Computed properties of Li2TeF6 (P312)

Li2TeF6 was built from Li2TeF6 (P-31m; itself a constructed crystal) by rearranging the Li and Te atoms into a pattern of space group P312.

VASP relaxed the cell in PBEsol, with PBE PAW potentials (Li_sv, F, Te), a 520 eV cutoff, Gaussian smearing of 0.02 eV. That geometry also served for the hybrid HSE06 (VASP). A copy was also relaxed with the machine-learned potential SevenNet-l3i5.

Computing times, on virtual CPUs of a shared Intel Xeon server
Method | k-points | One run
PBEsol (VASP) | 6×6×6 | 76 s on 1 CPU
r2SCAN (VASP) | 6×6×6 | 2.6 min on 2 CPUs
TASK (VASP) | 6×6×6 | 5.1 min on 1 CPU
DD-r2SCANH (VASP) | 3×3×3 | 2.2 min on 6 CPUs
HSE06 (VASP) | 3×3×3 | 64 s on 6 CPUs
HSE06+BSE (VASP) | 5×5×5 | 6.8 min on 16 CPUs
SevenNet-l3i5 | n/a | under 1 s on 1 CPU
One run is the wall time to compute the 9-atom cell from scratch, at fixed geometry with those k-points, plus any analysis of its bands, orbitals and charges, which differs between methods. One run of DD-r2SCANH (VASP) leaves out the run for its permittivity. The time of a method with +BSE in its name includes its semilocal bands and screening, but not the run whose gap it borrows.

Spin-orbit coupling is left out of the properties listed below, though the crystal holds Te.

{"space_group": "P312 (No. 149)", "abc_angstrom": [5.256, 5.256, 4.538], "angles": [90, 90, 120], "sites": [["Li", "1c", 0.3333, 0.6667, 0], ["Te", "1e", 0.6667, 0.3333, 0], ["F", "6l", 0.006, 0.3386, 0.2423], ["Li", "1b", 0, 0, 0.5]]}

Li has 6 F at 2.04 to 2.12 Å; Te has 6 F at 2.08 Å.

Property | Method and value
Band gap (eV) | PBEsol gives 3.41, HSE06 gives 4.64
Formation energy (eV/atom) | PBEsol gives −2.454, SevenNet-l3i5 gives −2.479
Volume per atom (Å³) | PBEsol gives 12.06, SevenNet-l3i5 gives 12.76
Bulk modulus (GPa) | PBEsol gives 39, SevenNet-l3i5 gives 33
Harmonic-mean electron mass (m_e) | PBEsol gives 1.540
Harmonic-mean hole mass (m_e) | PBEsol gives 2.14

In PBEsol the gap is indirect; the valence edge is mainly F p and Te s; the conduction edge is mainly Te p and F p. The hybrid DD-r2SCANH in the program VASP disagrees on the band gap, giving 6.58 eV. TASK in the program VASP disagrees on the harmonic-mean electron mass, giving 1.998 m_e. Excitons were added by the Bethe-Salpeter equation (HSE06+BSE, in VASP), on PBEsol bands moved rigidly to the gap of HSE06. In tests, such excitons' binding energies lay up to 35% above those of published calculations. The ions are held still. In a polar crystal their screening weakens the real binding, at times severalfold if it is well under 1 eV. The equation's k-mesh and limited bands can put its refractive index 5% off, or 10% near the absorption edge. HSE06's gap is often 1 to 3 eV too narrow in a wide-gap crystal, and about 1 eV in a thin film, which puts the excitons too low by as much, and an index up to 15% too high. In HSE06+BSE, the lowest direct exciton's binding energy is 1.37 eV, the lowest bright exciton's energy is 3.40 eV and the mean refractive index at 589 nm is 1.82. The binding energy counts from the smallest direct gap, and that exciton is bright.

At 0 K, PBEsol finds it unstable, with imaginary vibration at the zone centre (down to 132i cm⁻¹).